Relaxed point defects in CdMgSe2 (I-42d)

Each is one defect in a periodic cell, named by the atoms that it adds and removes. Nearby atoms may have rearranged, and its site needn't be the most stable one. Unless it was free, the lattice is the bulk crystal's, which may come from another functional.

One Se vacancy (Cd16Mg16Se31), relaxed in r2SCAN+rVV10:
63
Lattice="-12.0121 0 0 0 -12.0121 0 18.0182 18.0182 12.0446" pbc="T T T"
Cd -6.012 -5.999 0
Cd -0.05 -6.009 0.043
Mg -2.952 -2.944 0.025
Cd -5.989 0.017 0.015
Cd 0.322 0.473 0.468
Se -7.615 -7.544 1.5
Se -4.403 -4.505 1.506
Se 1.57 -4.505 1.506
Se -7.615 -1.465 1.511
Se -1.48 -1.391 1.46
Se -4.406 1.502 1.506
Se -1.48 -7.619 1.551
Cd 0.322 2.53 2.543
Mg -2.952 -6.066 2.986
Mg 2.948 -6.051 3.021
Cd -6.012 -3.01 3.011
Cd -0.05 -3 2.968
Mg -2.967 -0.014 3.023
Cd -5.989 2.986 2.996
Mg 2.986 -0.059 3.085
Se 1.415 4.386 4.337
Se -1.41 1.457 4.421
Se -1.492 -4.598 4.51
Se 4.475 -4.596 4.496
Se -4.52 -1.415 4.522
Se 1.457 -1.447 4.532
Se 4.463 1.446 4.498
Se -4.505 4.569 4.5
Mg 0.028 5.901 5.937
Cd -3.007 -3.018 6.007
Mg -0.035 0.024 6.024
Mg 5.997 0.035 6.039
Cd -2.943 2.979 5.952
Cd 2.954 3.049 6.013
Mg 5.999 6 6.008
Cd 2.986 8.984 6.039
Se 1.419 1.507 7.537
Se 7.431 1.576 7.538
Se 4.568 4.508 7.529
Se 10.574 4.501 7.526
Se 1.424 7.433 7.517
Se 7.425 7.502 7.518
Se 4.561 10.515 7.523
Se 10.567 10.506 7.532
Mg 12.005 3.009 9.048
Cd 8.96 5.96 9.042
Mg 5.971 8.985 9.032
Mg 12.003 8.974 9.016
Cd 2.999 12.027 9.049
Cd 8.992 12.038 9.017
Mg 6.034 3.108 9.119
Cd 3.063 6.03 9.104
Se 13.499 10.424 10.534
Se 7.463 10.456 10.524
Se 4.514 13.607 10.546
Se 13.514 4.44 10.555
Se 4.596 7.552 10.635
Se 10.469 7.563 10.558
Se 10.481 13.605 10.56
Se 7.421 4.623 10.719
Mg 15.051 9.023 12.033
Mg 8.992 9.068 11.971
Mg 8.954 15.06 12.035
